Relaxed structures from a DFT study of TiI adsorbed on Si-terminated TiSi(210) (axes b < c < a)

They can include metastable forms and reference structures, such as a clean host or a free molecule. Learned potentials proposed many of the starting structures, and made any amorphous part.

A slab (ISi32Ti33, net moment 1.5 μB), relaxed in rev-vdW-DF2 with the first 36 atoms held:
66
Lattice="10.9641 0 0 -4.5495 8.8918 0 0 0 25" pbc="T T F"
Si -0.157 1.901 6
Si 4.657 3.206 6
Si -2.432 6.347 6
Si 2.382 7.652 6
Ti 2.087 3.151 6.142
Ti 6.984 4.295 6.142
Ti -0.188 7.597 6.142
Ti 4.709 8.741 6.142
Ti 1.447 0.019 6.636
Ti 6.344 1.162 6.636
Ti -0.828 4.465 6.636
Ti 4.069 5.608 6.636
Si 3.774 1.107 6.778
Si 8.588 2.413 6.778
Si 1.499 5.553 6.778
Si 6.313 6.859 6.778
Si 8.401 0.67 8.426
Si 2.251 1.975 8.426
Si 6.126 5.116 8.426
Si -0.024 6.421 8.426
Ti -0.319 1.92 8.568
Ti 4.578 3.064 8.568
Ti -2.594 6.366 8.568
Ti 2.303 7.51 8.568
Ti 7.73 3.234 9.062
Ti 1.663 4.377 9.062
Ti 5.455 7.68 9.062
Ti -0.612 8.823 9.062
Si 6.182 1.181 9.204
Si -0.907 4.322 9.204
Si 3.907 5.627 9.204
Si -3.182 8.768 9.204
Si -0.155 0.744 10.852
Si 3.72 3.885 10.852
Si -2.43 5.19 10.852
Si 1.445 8.331 10.852
Ti 8.23 0.716 11.004
Ti 2.169 1.821 11.043
Ti 5.964 5.107 11.033
Ti -0.102 6.271 11.053
Ti 5.321 1.996 11.506
Ti -0.746 3.155 11.504
Ti 3.043 6.431 11.513
Ti -3.019 7.583 11.532
Si 1.521 4.349 11.638
Si 5.365 7.559 11.555
Si -0.764 8.788 11.636
Si 7.634 3.12 11.689
Si 3.832 8.355 13.235
Ti -0.275 0.632 13.348
Ti 3.602 3.921 13.361
Ti -2.492 5.093 13.365
Ti 1.283 8.35 13.368
Si 1.308 2.735 13.522
Si 6.196 3.887 13.554
Si -0.993 7.171 13.562
Ti 5.573 6.33 13.696
Ti 2.919 0.816 13.784
Ti 0.69 5.291 13.793
Ti 7.91 1.83 13.941
Si 5.204 1.834 14.174
Si -0.919 3.233 14.16
Si 3.036 6.335 14.299
Si -3.298 7.645 14.259
Ti 4.865 8.309 15.459
I 8.017 1.304 16.83

A slab (ISi32Ti33, net moment 1.5 μB), relaxed in rev-vdW-DF2 with the first 36 atoms held:
66
Lattice="10.9641 0 0 -4.5495 8.8918 0 0 0 25" pbc="T T F"
Si -0.157 1.901 6
Si 4.657 3.206 6
Si -2.432 6.347 6
Si 2.382 7.652 6
Ti 2.087 3.151 6.142
Ti 6.984 4.295 6.142
Ti -0.188 7.597 6.142
Ti 4.709 8.741 6.142
Ti 1.447 0.019 6.636
Ti 6.344 1.162 6.636
Ti -0.828 4.465 6.636
Ti 4.069 5.608 6.636
Si 3.774 1.107 6.778
Si 8.588 2.413 6.778
Si 1.499 5.553 6.778
Si 6.313 6.859 6.778
Si 8.401 0.67 8.426
Si 2.251 1.975 8.426
Si 6.126 5.116 8.426
Si -0.024 6.421 8.426
Ti -0.319 1.92 8.568
Ti 4.578 3.064 8.568
Ti -2.594 6.366 8.568
Ti 2.303 7.51 8.568
Ti 7.73 3.234 9.062
Ti 1.663 4.377 9.062
Ti 5.455 7.68 9.062
Ti -0.612 8.823 9.062
Si 6.182 1.181 9.204
Si -0.907 4.322 9.204
Si 3.907 5.627 9.204
Si -3.182 8.768 9.204
Si -0.155 0.744 10.852
Si 3.72 3.885 10.852
Si -2.43 5.19 10.852
Si 1.445 8.331 10.852
Ti 8.228 0.692 11.042
Ti 2.15 1.848 11.035
Ti -0.085 6.254 11.006
Ti 5.958 5.138 11.052
Ti 5.319 2.005 11.534
Ti -0.748 3.145 11.504
Ti 3.058 6.44 11.507
Ti -3.031 7.596 11.512
Si 7.614 3.131 11.635
Si 5.353 7.58 11.639
Si -0.761 8.819 11.556
Si 1.515 4.365 11.69
Si -1.011 7.112 13.242
Ti 1.288 8.302 13.347
Ti -0.197 0.63 13.361
Ti 3.603 3.893 13.367
Ti -2.513 5.05 13.366
Si 3.918 8.351 13.522
Si 1.295 2.752 13.556
Si 6.166 3.889 13.564
Ti 2.912 0.816 13.696
Ti 7.851 1.887 13.781
Ti 5.626 6.352 13.791
Ti 0.632 5.341 13.945
Si -0.952 3.153 14.172
Si 3.016 6.257 14.162
Si 5.202 1.745 14.26
Si -3.122 7.649 14.297
Ti -0.432 7.99 15.46
I 0.268 5.751 16.832

A slab (ISi32Ti33, net moment 1.4 μB), relaxed in rev-vdW-DF2 with the first 36 atoms held:
66
Lattice="10.9641 0 0 -4.5495 8.8918 0 0 0 25" pbc="T T F"
Si -0.157 1.901 6
Si 4.657 3.206 6
Si -2.432 6.347 6
Si 2.382 7.652 6
Ti 2.087 3.151 6.142
Ti 6.984 4.295 6.142
Ti -0.188 7.597 6.142
Ti 4.709 8.741 6.142
Ti 1.447 0.019 6.636
Ti 6.344 1.162 6.636
Ti -0.828 4.465 6.636
Ti 4.069 5.608 6.636
Si 3.774 1.107 6.778
Si 8.588 2.413 6.778
Si 1.499 5.553 6.778
Si 6.313 6.859 6.778
Si 8.401 0.67 8.426
Si 2.251 1.975 8.426
Si 6.126 5.116 8.426
Si -0.024 6.421 8.426
Ti -0.319 1.92 8.568
Ti 4.578 3.064 8.568
Ti -2.594 6.366 8.568
Ti 2.303 7.51 8.568
Ti 7.73 3.234 9.062
Ti 1.663 4.377 9.062
Ti 5.455 7.68 9.062
Ti -0.612 8.823 9.062
Si 6.182 1.181 9.204
Si -0.907 4.322 9.204
Si 3.907 5.627 9.204
Si -3.182 8.768 9.204
Si -0.155 0.744 10.852
Si 3.72 3.885 10.852
Si -2.43 5.19 10.852
Si 1.445 8.331 10.852
Ti 8.231 0.695 11.03
Ti 2.168 1.819 11.037
Ti 5.96 5.135 11.042
Ti -0.109 6.276 11.06
Ti 5.332 2.007 11.513
Ti -0.735 3.148 11.54
Ti 3.04 6.443 11.506
Ti -3.02 7.591 11.527
Si 7.639 3.137 11.64
Si 1.525 4.361 11.623
Si 5.343 7.562 11.611
Si -0.759 8.809 11.67
Ti -0.25 0.615 13.26
Si 1.329 2.702 13.446
Ti 3.612 3.908 13.351
Ti -2.461 5.069 13.379
Ti 1.331 8.344 13.357
Si 6.204 3.93 13.53
Si 3.885 8.347 13.492
Si -0.958 7.177 13.55
Ti 7.906 1.899 13.789
Ti 0.677 5.266 13.781
Ti 5.602 6.368 13.783
Ti 2.976 0.848 13.939
Si 5.32 1.836 14.173
Si 2.975 6.271 14.197
Si -3.223 7.663 14.237
Si -0.877 3.157 14.296
Ti 0.633 1.164 15.52
I 2.951 1.074 16.89

A slab (ISi32Ti33, net moment 1.4 μB), relaxed in rev-vdW-DF2 with the first 36 atoms held:
66
Lattice="10.9641 0 0 -4.5495 8.8918 0 0 0 25" pbc="T T F"
Si -0.157 1.901 6
Si 4.657 3.206 6
Si -2.432 6.347 6
Si 2.382 7.652 6
Ti 2.087 3.151 6.142
Ti 6.984 4.295 6.142
Ti -0.188 7.597 6.142
Ti 4.709 8.741 6.142
Ti 1.447 0.019 6.636
Ti 6.344 1.162 6.636
Ti -0.828 4.465 6.636
Ti 4.069 5.608 6.636
Si 3.774 1.107 6.778
Si 8.588 2.413 6.778
Si 1.499 5.553 6.778
Si 6.313 6.859 6.778
Si 8.401 0.67 8.426
Si 2.251 1.975 8.426
Si 6.126 5.116 8.426
Si -0.024 6.421 8.426
Ti -0.319 1.92 8.568
Ti 4.578 3.064 8.568
Ti -2.594 6.366 8.568
Ti 2.303 7.51 8.568
Ti 7.73 3.234 9.062
Ti 1.663 4.377 9.062
Ti 5.455 7.68 9.062
Ti -0.612 8.823 9.062
Si 6.182 1.181 9.204
Si -0.907 4.322 9.204
Si 3.907 5.627 9.204
Si -3.182 8.768 9.204
Si -0.155 0.744 10.852
Si 3.72 3.885 10.852
Si -2.43 5.19 10.852
Si 1.445 8.331 10.852
Ti 2.174 1.82 11.031
Ti 5.951 5.137 11.037
Ti -0.102 6.273 11.043
Ti 8.233 0.685 11.058
Ti 5.33 2.004 11.542
Ti -0.751 3.139 11.504
Ti 3.047 6.445 11.527
Ti -3.009 7.594 11.511
Si 7.637 3.129 11.622
Si 1.503 4.352 11.612
Si -0.744 8.8 11.639
Si 5.358 7.566 11.67
Ti 3.561 3.883 13.259
Ti -2.475 5.089 13.349
Ti -0.212 0.643 13.356
Si 6.177 3.941 13.446
Ti 1.33 8.377 13.378
Si 1.288 2.712 13.494
Si -0.937 7.175 13.533
Si 3.918 8.361 13.549
Ti 2.959 0.849 13.789
Ti 7.877 1.913 13.778
Ti 0.688 5.261 13.785
Ti 5.638 6.362 13.936
Si -0.93 3.19 14.198
Si 2.986 6.241 14.235
Si -3.156 7.684 14.172
Si 5.254 1.888 14.298
Ti 4.52 4.269 15.518
I 5.798 6.209 16.885

A slab (ISi32Ti33, net moment 1.3 μB), relaxed in rev-vdW-DF2 with the first 36 atoms held:
66
Lattice="10.9641 0 0 -4.5495 8.8918 0 0 0 25" pbc="T T F"
Si -0.157 1.901 6
Si 4.657 3.206 6
Si -2.432 6.347 6
Si 2.382 7.652 6
Ti 2.087 3.151 6.142
Ti 6.984 4.295 6.142
Ti -0.188 7.597 6.142
Ti 4.709 8.741 6.142
Ti 1.447 0.019 6.636
Ti 6.344 1.162 6.636
Ti -0.828 4.465 6.636
Ti 4.069 5.608 6.636
Si 3.774 1.107 6.778
Si 8.588 2.413 6.778
Si 1.499 5.553 6.778
Si 6.313 6.859 6.778
Si 8.401 0.67 8.426
Si 2.251 1.975 8.426
Si 6.126 5.116 8.426
Si -0.024 6.421 8.426
Ti -0.319 1.92 8.568
Ti 4.578 3.064 8.568
Ti -2.594 6.366 8.568
Ti 2.303 7.51 8.568
Ti 7.73 3.234 9.062
Ti 1.663 4.377 9.062
Ti 5.455 7.68 9.062
Ti -0.612 8.823 9.062
Si 6.182 1.181 9.204
Si -0.907 4.322 9.204
Si 3.907 5.627 9.204
Si -3.182 8.768 9.204
Si -0.155 0.744 10.852
Si 3.72 3.885 10.852
Si -2.43 5.19 10.852
Si 1.445 8.331 10.852
Ti 8.233 0.692 11.042
Ti 2.152 1.838 11.029
Ti 5.952 5.139 11.034
Ti -0.08 6.256 10.991
Ti 5.332 2.017 11.491
Ti -0.736 3.135 11.518
Ti 3.041 6.441 11.513
Ti -3.031 7.601 11.497
Si 7.636 3.129 11.619
Si 5.34 7.577 11.63
Si -0.765 8.863 11.625
Si 1.526 4.337 11.653
Si -0.997 7.128 13.203
Ti -0.205 0.593 13.372
Ti 3.606 3.904 13.356
Ti -2.485 5.051 13.369
Ti 1.293 8.312 13.373
Si 6.183 3.903 13.496
Si 3.89 8.349 13.528
Si 1.345 2.68 13.567
Ti 7.883 1.907 13.771
Ti 0.635 5.284 13.78
Ti 5.555 6.317 13.763
Ti 2.985 0.709 13.955
Si 5.271 1.829 14.147
Si -0.913 3.185 14.232
Si 2.955 6.257 14.203
Si -3.215 7.546 14.186
Ti -1.212 6.586 15.543
I 3.535 0.083 16.813
